Relaxed surfaces of KTe27Sc24 (P-62m)

Miller indices refer to the conventional cell with roughly a = 7.2 Å, c = 32.2 Å. A slab's termination, or an adsorbate's site, needn't be the most stable one. Unless it was free, the lattice is the bulk crystal's, which may come from another functional.

A (0001) slab (2 K, 48 Sc and 54 Te atoms), relaxed in r2SCAN+rVV10:
104
Lattice="7.1794 0 0 0 12.435 0 0 0 47.8032" pbc="T T F"
K 0.022 0 7.987
Te 2.384 4.142 10.238
Te 5.969 6.218 10.239
Te 2.384 8.293 10.238
Te 2.44 0 10.272
Te 5.966 2.103 10.27
Te 5.966 10.332 10.27
Sc 4.814 0 11.834
Sc 1.208 2.094 11.802
Sc 4.759 4.181 11.787
Sc 1.183 6.218 11.757
Sc 4.759 8.254 11.787
Sc 1.208 10.341 11.802
Te 0.017 0 13.641
Te 3.594 2.078 13.642
Te 7.17 4.151 13.636
Te 3.572 6.218 13.646
Te 7.17 8.284 13.636
Te 3.594 10.357 13.642
Sc 4.793 0 15.333
Sc 1.198 2.083 15.335
Sc 4.785 4.151 15.341
Sc 1.184 6.218 15.343
Sc 4.785 8.284 15.341
Sc 1.198 10.352 15.335
Te 2.394 0 17.057
Te 5.984 2.074 17.063
Te 2.392 4.148 17.065
Te 5.981 6.218 17.07
Te 2.392 8.287 17.065
Te 5.984 10.361 17.063
Sc 4.787 0 18.762
Sc 1.2 2.071 18.764
Sc 4.785 4.143 18.767
Sc 1.197 6.218 18.769
Sc 4.785 8.292 18.767
Sc 1.2 10.364 18.764
Te 0.001 0 20.478
Te 3.591 2.07 20.48
Te 0.002 4.143 20.48
Te 3.592 6.218 20.481
Te 0.002 8.292 20.48
Te 3.591 10.365 20.48
Sc 4.788 0 22.185
Sc 1.198 2.071 22.184
Sc 4.788 4.144 22.184
Sc 1.198 6.218 22.183
Sc 4.788 8.291 22.184
Sc 1.198 10.364 22.184
Te 2.395 0 23.903
Te 5.984 2.073 23.902
Te 2.395 4.145 23.901
Te 5.984 6.218 23.9
Te 2.395 8.29 23.901
Te 5.984 10.362 23.902
Sc 4.788 0 25.62
Sc 1.198 2.073 25.619
Sc 4.788 4.146 25.619
Sc 1.199 6.218 25.618
Sc 4.788 8.289 25.619
Sc 1.198 10.362 25.619
Te 0.002 0 27.323
Te 3.591 2.075 27.323
Te 0.001 4.147 27.323
Te 3.59 6.218 27.325
Te 0.001 8.288 27.323
Te 3.591 10.36 27.323
Sc 4.787 0 29.034
Sc 1.196 2.075 29.036
Sc 4.789 4.146 29.04
Sc 1.197 6.218 29.042
Sc 4.789 8.289 29.04
Sc 1.196 10.36 29.036
Te 2.391 0 30.733
Te 5.982 2.07 30.738
Te 2.395 4.144 30.741
Te 5.983 6.218 30.746
Te 2.395 8.291 30.741
Te 5.982 10.365 30.738
Sc 4.774 0 32.46
Sc 1.195 2.067 32.462
Sc 4.788 4.134 32.468
Sc 1.203 6.218 32.471
Sc 4.788 8.301 32.468
Sc 1.195 10.368 32.462
Te 7.161 0 34.157
Te 3.581 2.066 34.167
Te 0.004 4.14 34.162
Te 3.606 6.218 34.162
Te 0.004 8.295 34.162
Te 3.581 10.369 34.167
Sc 4.772 0 36.046
Sc 1.169 2.036 36.016
Sc 4.798 4.123 36.002
Sc 1.224 6.218 35.969
Sc 4.798 8.312 36.002
Sc 1.169 10.399 36.016
Te 2.377 4.115 37.533
Te 6.029 6.218 37.531
Te 2.377 8.32 37.533
Te 2.38 0 37.564
Te 5.973 2.075 37.566
Te 5.973 10.36 37.566
K 3.612 6.218 39.817

A (11-21) slab (3 K, 72 Sc and 81 Te atoms), relaxed in r2SCAN+rVV10 with the first 61 atoms held:
156
Lattice="12.435 0 0 6.2175 32.4424 0 0 0 27.7451" pbc="T T F"
Te 8.289 22.546 12.049
Te 12.435 22.546 12.048
Te 16.581 22.546 12.049
Te 6.218 12.227 12.104
Te 10.363 12.228 12.104
Te 14.508 12.228 12.104
Sc 4.158 3.473 12.326
Sc 8.277 3.473 12.326
Sc 12.435 3.47 12.348
Sc 4.143 6.99 12.726
Sc 8.292 6.99 12.726
Sc 12.435 6.99 12.722
Te 8.315 29.309 12.787
Te 12.435 29.305 12.83
Te 16.555 29.309 12.787
Te 6.218 19.024 12.86
Te 10.363 19.023 12.86
Te 14.508 19.023 12.86
Sc 4.144 10.394 13.104
Sc 8.291 10.394 13.104
Sc 12.435 10.394 13.103
Te 2.097 1.812 13.338
Te 10.338 1.812 13.338
Te 6.218 1.808 13.38
Sc 4.145 13.786 13.481
Sc 8.29 13.786 13.481
Sc 12.435 13.786 13.482
Te 6.218 25.809 13.616
Te 10.363 25.816 13.617
Te 14.508 25.816 13.617
Sc 4.145 17.2 13.861
Sc 8.29 17.2 13.861
Sc 12.435 17.2 13.862
Te 2.072 8.572 14.105
Te 6.218 8.573 14.104
Te 10.363 8.572 14.105
Sc 4.144 20.592 14.24
Sc 8.291 20.592 14.24
Sc 12.435 20.592 14.238
K 6.218 31.648 14.266
Sc 8.292 23.996 14.619
Sc 12.435 23.997 14.616
Sc 16.578 23.996 14.619
Te 4.145 5.038 14.915
Te 8.29 5.038 14.915
Te 12.435 5.044 14.916
Te 6.218 15.361 14.861
Te 10.362 15.361 14.86
Te 14.508 15.361 14.86
Sc 8.277 27.515 15.002
Sc 12.435 27.512 15.025
Sc 16.593 27.515 15.002
Te 6.218 22.149 15.615
Te 10.363 22.149 15.617
Te 14.507 22.149 15.617
Te 4.145 11.831 15.672
Te 8.29 11.831 15.672
Te 12.435 11.83 15.671
Sc 2.059 3.076 15.893
Sc 6.218 3.073 15.916
Sc 10.376 3.076 15.893
Te 4.14 5.957 7.721
Te 8.295 5.957 7.721
Te 12.435 5.964 7.716
Te 4.145 12.651 8.438
Te 8.29 12.651 8.438
Te 12.435 12.651 8.438
Sc 2.049 4.141 8.921
Sc 10.386 4.141 8.921
Sc 6.218 4.153 8.911
Sc 6.218 7.329 9.248
Te 4.146 19.451 9.211
Te 8.289 19.451 9.211
Te 12.435 19.454 9.211
Sc 2.072 7.328 9.259
Sc 10.363 7.328 9.259
Te 4.136 2.323 9.626
Te 8.299 2.323 9.626
Sc 6.218 10.905 9.583
Sc 10.363 10.905 9.584
Sc 14.507 10.905 9.584
Te 12.435 2.33 9.672
Sc 6.218 14.096 9.945
Sc 10.362 14.095 9.945
Sc 14.508 14.095 9.945
Te 8.289 26.214 9.988
Te 12.435 26.216 9.979
Te 16.581 26.214 9.988
Sc 6.218 17.694 10.342
Sc 10.363 17.696 10.342
Sc 14.507 17.696 10.342
Te 4.145 9.01 10.503
Te 8.29 9.01 10.503
Te 12.435 9.01 10.503
Sc 6.218 20.901 10.718
Sc 10.36 20.899 10.72
Sc 14.51 20.899 10.72
K 12.435 32.166 10.771
Sc 6.218 24.477 11.111
Sc 10.363 24.476 11.116
Sc 14.508 24.476 11.116
Te 4.145 15.772 11.234
Te 8.29 15.772 11.234
Te 12.435 15.772 11.233
Te 2.075 5.449 11.434
Te 10.36 5.449 11.434
Te 6.218 5.456 11.429
Sc 6.218 27.729 11.568
Sc 10.367 27.704 11.567
Sc 14.503 27.704 11.567
Sc 2.079 6.729 16.233
Sc 6.218 6.725 16.231
Sc 10.356 6.729 16.233
Te 10.334 28.963 16.326
Te 14.536 28.963 16.326
Te 6.218 28.876 16.447
Te 4.146 18.607 16.492
Te 8.289 18.607 16.492
Te 12.435 18.609 16.49
Sc 2.073 9.915 16.613
Sc 6.218 9.914 16.611
Sc 10.362 9.915 16.613
Sc 6.218 13.486 17.005
Sc 10.363 13.485 17.004
Sc 14.507 13.485 17.004
Te 12.435 1.761 17.155
Te 8.293 25.352 17.2
Te 16.577 25.352 17.2
Te 12.435 25.382 17.293
Te 4.141 2.068 17.429
Te 8.294 2.068 17.429
Sc 6.218 16.68 17.38
Sc 10.365 16.684 17.379
Sc 14.505 16.684 17.379
Te 4.147 8.175 17.742
Te 8.288 8.175 17.742
Te 12.435 8.172 17.739
Sc 6.218 20.299 17.783
Sc 10.363 20.293 17.788
Sc 14.507 20.293 17.788
K 12.435 31.529 17.996
Sc 6.218 23.462 18.133
Sc 10.334 23.456 18.133
Sc 14.536 23.456 18.133
Te 4.144 14.93 18.511
Te 8.291 14.93 18.511
Te 12.435 14.929 18.51
Sc 10.395 27.252 18.586
Sc 14.475 27.252 18.586
Sc 6.218 27.091 18.675
Te 8.286 21.71 19.288
Te 12.435 21.723 19.276
Te 16.584 21.71 19.288
Te 12.435 28.381 20.043
Te 8.344 27.282 20.42
Te 16.526 27.282 20.42

A (11-20) slab (3 K, 72 Sc and 81 Te atoms), relaxed in r2SCAN+rVV10 with the first 65 atoms held:
156
Lattice="12.435 0 0 0 32.2432 0 0 0 26.329" pbc="T T F"
K 6.218 0 11.37
Te 2.073 5.868 11.37
Te 6.218 5.875 11.37
Te 10.363 5.868 11.37
Te 2.073 12.703 11.37
Te 6.218 12.702 11.37
Te 10.363 12.703 11.37
Te 2.073 19.54 11.37
Te 6.218 19.541 11.37
Te 10.363 19.54 11.37
Te 2.073 26.375 11.37
Te 6.218 26.369 11.37
Te 10.363 26.375 11.37
Sc 0 4.026 12.581
Sc 4.158 4.026 12.559
Sc 8.277 4.026 12.559
Sc 0 7.566 12.564
Sc 4.143 7.566 12.567
Sc 8.292 7.566 12.567
Sc 0 10.991 12.565
Sc 4.144 10.991 12.567
Sc 8.291 10.991 12.567
Sc 0 14.404 12.566
Sc 4.145 14.404 12.566
Sc 8.29 14.404 12.566
Sc 0 17.839 12.566
Sc 4.145 17.839 12.566
Sc 8.29 17.839 12.566
Sc 0 21.252 12.565
Sc 4.144 21.252 12.567
Sc 8.291 21.252 12.567
Sc 0 24.677 12.564
Sc 4.143 24.677 12.567
Sc 8.292 24.677 12.567
Sc 0 28.217 12.581
Sc 4.158 28.217 12.559
Sc 8.277 28.217 12.559
Te 2.097 2.488 13.749
Te 10.338 2.488 13.749
Te 2.097 29.755 13.749
Te 10.338 29.755 13.749
Te 6.218 2.488 13.791
Te 2.072 9.291 13.763
Te 6.218 9.291 13.762
Te 10.363 9.291 13.763
Te 2.073 16.122 13.763
Te 6.218 16.122 13.763
Te 10.362 16.122 13.763
Te 2.072 22.952 13.763
Te 6.218 22.952 13.762
Te 10.363 22.952 13.763
Te 6.218 29.755 13.791
K 0 0 14.959
Te 0 5.875 14.959
Te 4.145 5.868 14.959
Te 8.29 5.868 14.959
Te 0 12.702 14.959
Te 4.145 12.703 14.959
Te 8.29 12.703 14.959
Te 0 19.541 14.959
Te 4.145 19.54 14.959
Te 8.29 19.54 14.959
Te 0 26.369 14.959
Te 4.145 26.375 14.959
Te 8.29 26.375 14.959
Te 0 5.984 7.661
Te 4.141 5.981 7.666
Te 8.294 5.981 7.666
Te 0 12.716 7.679
Te 4.145 12.715 7.679
Te 8.29 12.715 7.679
Te 0 19.528 7.679
Te 4.145 19.528 7.679
Te 8.29 19.528 7.679
Te 0 26.259 7.661
Te 4.141 26.262 7.666
Te 8.294 26.262 7.666
Sc 2.052 4.281 9.044
Sc 6.218 4.294 9.037
Sc 10.383 4.281 9.044
Sc 2.072 7.521 9.034
Sc 6.218 7.521 9.027
Sc 10.363 7.521 9.034
Sc 2.072 11.106 9.008
Sc 6.218 11.105 9.009
Sc 10.363 11.106 9.008
Sc 2.073 14.317 9.015
Sc 6.218 14.317 9.016
Sc 10.362 14.317 9.015
Sc 2.073 17.926 9.015
Sc 6.218 17.926 9.016
Sc 10.362 17.926 9.015
Sc 2.072 21.137 9.008
Sc 6.218 21.138 9.009
Sc 10.363 21.137 9.008
Sc 2.072 24.722 9.034
Sc 6.218 24.722 9.027
Sc 10.363 24.722 9.034
Sc 6.218 27.949 9.037
Sc 2.052 27.962 9.044
Sc 10.383 27.962 9.044
Te 0 2.591 10.035
Te 4.138 2.587 9.997
Te 8.297 2.587 9.997
Te 0 29.652 10.035
Te 4.138 29.657 9.997
Te 8.297 29.657 9.997
Te 0 9.32 10.126
Te 4.145 9.32 10.126
Te 8.29 9.32 10.126
Te 0 16.122 10.117
Te 4.145 16.122 10.116
Te 8.29 16.122 10.116
Te 0 22.923 10.126
Te 4.145 22.923 10.126
Te 8.29 22.923 10.126
Sc 2.078 7.69 16.073
Sc 6.218 7.689 16.076
Sc 10.357 7.69 16.073
Sc 2.072 10.904 16.107
Sc 6.218 10.904 16.105
Sc 10.363 10.904 16.107
Sc 2.072 14.502 16.098
Sc 6.218 14.502 16.099
Sc 10.363 14.502 16.098
Sc 2.072 17.741 16.098
Sc 6.218 17.741 16.099
Sc 10.363 17.741 16.098
Sc 2.072 21.34 16.107
Sc 6.218 21.34 16.105
Sc 10.363 21.34 16.107
Sc 2.078 24.553 16.073
Sc 6.218 24.554 16.076
Sc 10.357 24.553 16.073
Sc 2.069 3.918 16.165
Sc 10.366 3.918 16.165
Sc 6.218 3.992 16.18
Sc 2.069 28.325 16.165
Sc 6.218 28.251 16.18
Sc 10.366 28.325 16.165
Te 0 9.291 17.417
Te 4.145 9.295 17.419
Te 8.29 9.295 17.419
Te 0 16.122 17.42
Te 4.145 16.122 17.419
Te 8.291 16.122 17.419
Te 4.145 22.948 17.419
Te 8.29 22.948 17.419
Te 0 22.952 17.417
K 6.218 0 17.457
Te 0 2.791 17.571
Te 0 29.452 17.571
Te 4.158 3.04 17.741
Te 8.277 3.04 17.741
Te 4.158 29.203 17.741
Te 8.277 29.203 17.741

A (11-22) slab (3 K, 72 Sc and 81 Te atoms), relaxed in r2SCAN+rVV10 with the first 95 atoms held:
156
Lattice="12.435 0 0 0 33.0328 0 0 0 30.1231" pbc="T T F"
Sc 4.158 2.892 12.044
Sc 8.277 2.892 12.044
Sc 0 2.887 12.066
Te 0 25.738 12.235
Te 4.145 25.744 12.237
Te 8.29 25.744 12.237
Te 0 15.216 12.344
Te 4.145 15.216 12.344
Te 8.29 15.216 12.344
Sc 2.073 20.484 12.292
Sc 6.218 20.484 12.29
Sc 10.362 20.484 12.292
Sc 0 6.345 12.818
Sc 4.143 6.344 12.822
Sc 8.292 6.344 12.822
Te 2.073 11.619 12.769
Te 6.218 11.618 12.769
Te 10.363 11.619 12.769
Te 2.097 1.131 12.871
Te 6.218 1.122 12.913
Te 10.338 1.131 12.871
Sc 2.075 23.827 13.037
Sc 6.218 23.828 13.033
Sc 10.36 23.827 13.037
K 0 31.472 13.512
Sc 0 9.688 13.564
Sc 4.144 9.688 13.566
Sc 8.291 9.688 13.566
Te 0 21.883 13.828
Te 4.146 21.883 13.829
Te 8.289 21.883 13.829
Sc 2.059 27.284 13.798
Sc 6.218 27.279 13.82
Sc 10.376 27.284 13.798
Sc 0 13.019 14.307
Sc 4.145 13.019 14.307
Sc 8.29 13.019 14.307
Te 2.073 18.293 14.255
Te 6.218 18.294 14.255
Te 10.363 18.293 14.255
Te 2.072 7.769 14.364
Te 6.218 7.769 14.363
Te 10.363 7.769 14.364
Te 0 4.174 14.789
Te 4.145 4.168 14.788
Te 8.29 4.168 14.788
Sc 0 16.373 15.054
Sc 4.145 16.373 15.053
Sc 8.29 16.373 15.053
Te 0 28.518 15.335
Te 4.12 28.527 15.294
Te 8.315 28.527 15.294
Sc 2.059 2.111 15.548
Sc 10.376 2.111 15.548
Sc 6.218 2.107 15.57
Te 2.073 24.964 15.741
Te 6.218 24.958 15.739
Te 10.363 24.964 15.741
Te 2.073 14.436 15.848
Te 6.218 14.436 15.848
Te 10.362 14.436 15.848
Sc 0 19.704 15.794
Sc 4.144 19.704 15.796
Sc 8.291 19.704 15.796
Sc 2.075 5.564 16.326
Sc 6.218 5.565 16.322
Sc 10.36 5.564 16.326
Te 0 10.838 16.273
Te 4.145 10.839 16.273
Te 8.29 10.839 16.273
Te 0 0.342 16.417
Te 4.12 0.351 16.375
Te 8.315 0.351 16.375
Sc 0 23.048 16.537
Sc 4.143 23.047 16.541
Sc 8.292 23.047 16.541
K 6.218 30.692 17.016
Sc 2.073 8.908 17.07
Sc 6.218 8.908 17.068
Sc 10.362 8.908 17.07
Te 2.072 21.103 17.333
Te 6.218 21.103 17.332
Te 10.363 21.103 17.333
Sc 0 26.499 17.324
Sc 4.158 26.504 17.302
Sc 8.277 26.504 17.302
Sc 2.072 12.239 17.811
Sc 6.218 12.239 17.811
Sc 10.363 12.239 17.811
Te 0 17.513 17.759
Te 4.145 17.513 17.759
Te 8.29 17.513 17.759
Te 0 6.989 17.867
Te 4.146 6.989 17.868
Te 8.289 6.989 17.868
Te 0 5.9 7.717
Te 4.14 5.886 7.726
Te 8.296 5.886 7.726
Sc 2.036 3.959 8.717
Sc 6.218 3.968 8.711
Sc 10.399 3.959 8.717
Te 4.121 2.075 9.207
Te 8.314 2.075 9.207
Te 0 12.454 9.184
Te 4.145 12.454 9.184
Te 8.29 12.454 9.184
Te 0 2.063 9.264
Sc 2.073 7.075 9.411
Sc 6.218 7.073 9.401
Sc 10.362 7.075 9.411
K 6.218 32.573 9.979
Sc 2.072 10.586 10.122
Sc 6.218 10.587 10.122
Sc 10.363 10.586 10.122
Te 0 19.111 10.689
Te 4.145 19.109 10.689
Te 8.29 19.109 10.689
Te 0 8.603 10.832
Te 4.146 8.603 10.833
Te 8.289 8.603 10.833
Sc 2.073 13.725 10.842
Sc 6.218 13.725 10.842
Sc 10.362 13.725 10.842
Te 2.075 4.961 11.365
Te 6.218 4.966 11.361
Te 10.36 4.961 11.365
Sc 2.072 17.24 11.628
Sc 6.218 17.238 11.628
Sc 10.363 17.24 11.628
Sc 2.071 15.482 18.474
Sc 6.218 15.48 18.474
Sc 10.364 15.482 18.474
Te 2.09 27.725 18.804
Te 10.345 27.725 18.804
Te 6.218 27.667 18.908
Te 4.149 24.091 19.226
Te 8.286 24.091 19.226
Sc 2.072 19.011 19.276
Sc 6.218 19.016 19.27
Sc 10.363 19.011 19.276
Te 0 24.092 19.321
Te 0 13.615 19.41
Te 4.144 13.616 19.41
Te 8.291 13.616 19.41
Sc 2.109 22.112 19.99
Sc 6.218 22.118 20.001
Sc 10.326 22.112 19.99
Te 4.149 20.237 20.931
Te 8.286 20.237 20.931
Te 0 20.26 20.918
Sc 6.218 25.598 20.919
Sc 2.043 25.756 20.861
Sc 10.392 25.756 20.861
Te 0 26.371 22.55
Te 4.102 25.386 22.678
Te 8.333 25.386 22.678

A (11-20) slab (3 K, 72 Sc and 81 Te atoms), relaxed in r2SCAN+rVV10 with the first 52 atoms held:
156
Lattice="12.435 0 0 0 32.2432 0 0 0 25.161" pbc="T T F"
K 6.218 0 11.37
Te 2.073 5.868 11.37
Te 6.218 5.875 11.37
Te 10.363 5.868 11.37
Te 2.073 12.703 11.37
Te 6.218 12.702 11.37
Te 10.363 12.703 11.37
Te 2.073 19.54 11.37
Te 6.218 19.541 11.37
Te 10.363 19.54 11.37
Te 2.073 26.375 11.37
Te 6.218 26.369 11.37
Te 10.363 26.375 11.37
Sc 0 4.026 12.581
Sc 4.158 4.026 12.559
Sc 8.277 4.026 12.559
Sc 0 7.566 12.564
Sc 4.143 7.566 12.567
Sc 8.292 7.566 12.567
Sc 0 10.991 12.565
Sc 4.144 10.991 12.567
Sc 8.291 10.991 12.567
Sc 0 14.404 12.566
Sc 4.145 14.404 12.566
Sc 8.29 14.404 12.566
Sc 0 17.839 12.566
Sc 4.145 17.839 12.566
Sc 8.29 17.839 12.566
Sc 0 21.252 12.565
Sc 4.144 21.252 12.567
Sc 8.291 21.252 12.567
Sc 0 24.677 12.564
Sc 4.143 24.677 12.567
Sc 8.292 24.677 12.567
Sc 0 28.217 12.581
Sc 4.158 28.217 12.559
Sc 8.277 28.217 12.559
Te 2.097 2.488 13.749
Te 10.338 2.488 13.749
Te 2.097 29.755 13.749
Te 10.338 29.755 13.749
Te 6.218 2.488 13.791
Te 2.072 9.291 13.763
Te 6.218 9.291 13.762
Te 10.363 9.291 13.763
Te 2.073 16.122 13.763
Te 6.218 16.122 13.763
Te 10.362 16.122 13.763
Te 2.072 22.952 13.763
Te 6.218 22.952 13.762
Te 10.363 22.952 13.763
Te 6.218 29.755 13.791
Te 0 6.011 7.633
Te 4.152 6.015 7.633
Te 8.283 6.015 7.633
Te 0 26.232 7.633
Te 4.152 26.228 7.633
Te 8.283 26.228 7.633
Te 0 12.715 7.678
Te 4.145 12.717 7.679
Te 8.29 12.717 7.679
Te 0 19.528 7.678
Te 4.145 19.526 7.679
Te 8.29 19.526 7.679
K 0 0 8.117
Sc 6.218 4.323 9.019
Sc 2.099 4.36 9.013
Sc 10.336 4.36 9.013
Sc 2.073 7.537 9.029
Sc 6.218 7.537 9.029
Sc 10.362 7.537 9.029
Sc 2.073 11.108 9.012
Sc 6.218 11.108 9.01
Sc 10.362 11.108 9.012
Sc 2.073 14.318 9.017
Sc 6.218 14.319 9.018
Sc 10.362 14.318 9.017
Sc 2.073 17.926 9.017
Sc 6.218 17.924 9.018
Sc 10.362 17.926 9.017
Sc 2.073 21.135 9.012
Sc 6.218 21.136 9.01
Sc 10.362 21.135 9.012
Sc 2.073 24.706 9.029
Sc 6.218 24.706 9.029
Sc 10.362 24.706 9.029
Sc 2.099 27.883 9.013
Sc 6.218 27.921 9.019
Sc 10.336 27.883 9.013
Te 4.136 2.595 9.961
Te 8.299 2.595 9.961
Te 0 2.663 9.996
Te 0 29.58 9.996
Te 4.136 29.648 9.961
Te 8.299 29.648 9.961
Te 0 9.323 10.132
Te 4.145 9.325 10.132
Te 8.29 9.325 10.132
Te 0 16.122 10.119
Te 4.144 16.122 10.121
Te 8.291 16.122 10.121
Te 0 22.92 10.132
Te 4.145 22.918 10.132
Te 8.29 22.918 10.132
Te 0 5.92 15.044
Te 4.152 5.934 14.983
Te 8.283 5.934 14.983
Te 0 12.708 15.019
Te 4.145 12.71 15.021
Te 8.29 12.71 15.021
Te 0 19.536 15.019
Te 4.145 19.533 15.021
Te 8.29 19.533 15.021
Te 0 26.323 15.044
Te 4.152 26.309 14.983
Te 8.283 26.309 14.983
K 0 0 15.58
Sc 2.097 7.719 16.12
Sc 6.218 7.714 16.12
Sc 10.338 7.719 16.12
Sc 2.073 10.894 16.127
Sc 6.218 10.891 16.123
Sc 10.362 10.894 16.127
Sc 2.071 14.518 16.118
Sc 6.218 14.52 16.119
Sc 10.364 14.518 16.118
Sc 2.071 17.725 16.118
Sc 6.218 17.723 16.119
Sc 10.364 17.725 16.118
Sc 2.073 21.349 16.127
Sc 10.362 21.349 16.127
Sc 6.218 21.352 16.123
Sc 2.097 24.524 16.12
Sc 6.218 24.529 16.12
Sc 10.338 24.524 16.12
Sc 2.061 3.971 16.175
Sc 6.218 4.01 16.223
Sc 10.374 3.971 16.175
Sc 6.218 28.233 16.223
Sc 2.061 28.272 16.175
Sc 10.374 28.272 16.175
Te 0 16.122 17.45
Te 0 9.311 17.452
Te 4.148 9.322 17.463
Te 8.287 9.322 17.463
Te 4.144 16.122 17.451
Te 8.291 16.122 17.451
Te 0 22.932 17.452
Te 4.148 22.921 17.463
Te 8.287 22.921 17.463
Te 0 2.886 17.641
Te 0 29.357 17.641
Te 4.12 3.586 17.947
Te 8.315 3.586 17.947
Te 4.12 28.657 17.947
Te 8.315 28.657 17.947

A (20-21) slab (4 K, 96 Sc and 108 Te atoms), relaxed in r2SCAN+rVV10 with the first 94 atoms held:
208
Lattice="7.1794 0 0 3.5897 64.7854 0 0 0 29.5476" pbc="T T F"
Sc 4.786 46.034 12.043
Sc 4.779 3.214 12.065
Te 3.59 25.65 12.159
Te 9.572 47.744 12.207
Te 7.179 5.046 12.255
Sc 8.391 27.49 12.337
Sc 4.787 6.735 12.42
Sc 4.786 49.454 12.373
Te 6.011 29.021 12.484
Te 7.179 51.146 12.536
Te 2.394 8.453 12.582
Sc 4.787 10.145 12.747
K 3.59 31.498 12.723
Sc 4.787 52.851 12.699
Te 7.179 11.849 12.911
Te 9.573 54.542 12.864
Te 6.011 33.974 12.962
Sc 4.787 56.26 13.026
Sc 4.786 13.542 13.074
Sc 8.391 35.506 13.11
Te 2.393 15.252 13.239
Te 7.179 57.95 13.191
Te 3.59 37.345 13.287
Sc 4.786 16.961 13.404
Sc 8.373 39.029 13.449
Sc 4.779 59.782 13.381
Te 9.558 61.317 13.491
Te 7.179 18.654 13.567
Te 5.982 40.746 13.615
Sc 4.787 20.358 13.732
Sc 8.375 42.438 13.778
Te 2.394 22.05 13.893
Te 3.59 44.141 13.942
Te 5.969 1.484 13.969
Sc 4.787 23.768 14.062
Sc 8.376 45.835 14.106
Sc 1.189 3.012 14.154
Te 7.179 25.457 14.223
Te 3.59 4.847 14.318
Te 5.983 47.545 14.27
Sc 4.779 27.292 14.387
Sc 8.376 49.255 14.435
Sc 1.198 6.537 14.479
Te 5.983 8.254 14.647
Te 2.379 28.82 14.572
Te 3.59 50.948 14.599
Sc 1.197 9.946 14.809
Sc 8.375 52.652 14.763
Te 5.982 54.343 14.926
Te 3.59 11.65 14.974
Te 2.379 33.773 15.05
Sc 1.196 13.343 15.137
Sc 8.373 56.061 15.091
Sc 4.779 35.308 15.16
Te 5.983 15.053 15.302
Te 7.179 37.14 15.349
Te 3.59 57.744 15.254
Sc 8.391 59.584 15.431
Sc 1.196 16.762 15.467
Sc 4.787 38.829 15.514
Te 3.59 18.455 15.63
Te 6.011 61.116 15.579
Te 2.394 40.547 15.677
Sc 1.197 20.16 15.793
Sc 4.787 42.239 15.842
K 3.59 63.592 15.818
Te 5.983 21.851 15.958
Te 7.179 43.943 16.005
Te 2.422 1.283 16.056
Sc 8.377 23.569 16.121
Sc 4.801 2.814 16.204
Sc 4.786 45.636 16.168
Te 3.59 25.258 16.286
Te 9.572 47.346 16.333
Te 7.179 4.654 16.381
Sc 4.784 6.337 16.544
Sc 8.368 27.091 16.476
Sc 4.786 49.056 16.498
Te 5.969 28.626 16.586
Te 2.392 8.055 16.709
Te 7.179 50.749 16.661
Sc 4.787 52.453 16.827
Sc 4.785 9.747 16.872
Te 7.179 11.45 17.037
Te 9.573 54.145 16.988
Te 5.969 33.579 17.063
Sc 4.786 13.144 17.2
Sc 8.368 35.106 17.248
Sc 4.787 55.862 17.157
Te 7.179 57.552 17.317
Te 2.393 14.854 17.365
Te 3.59 36.941 17.412
Sc 4.786 16.564 17.53
Sc 4.779 59.387 17.481
Te 2.517 2.412 7.512
Te 7.014 5.513 7.98
Sc 4.818 3.648 8.339
Te 2.495 8.875 8.304
Te 6.091 34.885 8.485
Te 7.048 12.264 8.616
Sc 4.763 7.144 8.667
Te 2.515 15.663 8.95
Sc 4.776 10.511 8.975
Te 3.434 37.849 9.023
Sc 4.785 13.917 9.312
Te 7.056 19.056 9.269
Sc 8.413 35.991 9.325
Te 6.078 41.179 9.342
Sc 4.788 17.302 9.635
Te 2.51 22.43 9.603
K 6.802 64.273 9.562
Sc 8.348 39.456 9.702
Te 3.469 44.57 9.69
Sc 1.191 3.452 9.786
Te 6.062 1.743 9.894
Te 7.056 25.789 9.925
Sc 4.795 20.715 9.967
Sc 8.371 42.803 10.006
Te 6.045 47.941 10.048
Sc 1.184 6.959 10.215
Sc 4.815 24.035 10.231
Te 2.473 28.918 10.207
Te 3.521 5.238 10.303
Sc 8.32 46.176 10.27
Te 3.508 51.346 10.363
Sc 1.198 10.364 10.505
Sc 4.822 27.567 10.508
Sc 8.366 49.615 10.524
Te 6.049 8.652 10.65
Te 6.036 54.722 10.692
Sc 1.194 13.765 10.837
Sc 4.832 35.695 10.838
Te 2.445 34.104 10.885
Sc 8.371 53.02 10.858
Te 3.518 12.036 10.968
Te 3.473 58.066 10.991
Te 6.053 61.124 11.086
Sc 1.194 17.165 11.167
Sc 8.338 56.386 11.178
Te 6.051 15.435 11.305
Te 7.113 37.533 11.337
Sc 4.775 39.264 11.26
Sc 1.204 20.566 11.49
Sc 8.416 59.818 11.525
Te 3.524 18.836 11.621
Sc 4.788 42.657 11.555
Te 2.459 40.95 11.691
Sc 8.392 23.965 11.849
Te 2.336 1.767 11.892
Te 6.064 22.223 11.969
Te 7.115 44.322 12.005
Te 7.117 18.278 17.57
Te 6.062 40.372 17.609
Sc 8.39 38.626 17.725
Te 9.53 60.834 17.726
Te 2.469 21.659 17.885
Sc 1.228 2.733 18.034
Sc 4.798 19.95 18.023
Te 3.522 43.762 17.951
Sc 8.382 42.029 18.081
Te 7.131 25.074 18.238
Te 6.058 1.382 18.331
Sc 4.791 23.352 18.315
Te 6.05 47.159 18.266
Sc 1.166 6.211 18.397
Sc 8.371 45.43 18.404
Te 3.467 4.518 18.576
Te 2.529 28.551 18.608
Te 3.515 50.559 18.605
Sc 1.191 9.574 18.717
Sc 4.85 26.906 18.699
Sc 8.37 48.829 18.736
Te 6.036 7.871 18.875
Te 6.043 53.935 18.919
Sc 1.187 12.983 19.047
K 7.21 30.895 19.059
Sc 4.794 35.043 19.058
Sc 8.367 52.225 19.06
Te 3.508 11.251 19.209
Sc 1.144 16.425 19.303
Sc 4.806 38.556 19.342
Sc 8.351 55.621 19.342
Te 3.513 57.348 19.278
Te 2.445 33.69 19.43
Te 6.048 14.658 19.524
Sc 1.2 19.8 19.564
Te 7.041 36.797 19.647
Sc 4.79 41.883 19.606
Te 6.041 60.813 19.657
Sc 8.382 59.172 19.828
Te 3.474 18.033 19.882
Sc 8.382 23.174 19.877
Sc 4.786 45.293 19.938
Te 2.505 40.165 19.971
Te 6.104 21.443 20.23
Sc 8.455 26.674 20.185
Te 7.054 43.539 20.303
Sc 4.781 48.673 20.258
Te 3.464 24.812 20.542
Te 9.69 46.931 20.622
Sc 4.769 52.086 20.599
Sc 4.744 55.42 20.908
Te 6.158 27.927 20.986
Te 7.041 50.327 20.956
Sc 4.838 58.941 21.246
Te 9.652 53.704 21.263
Te 7 57.033 21.591
Te 9.687 59.962 22.161
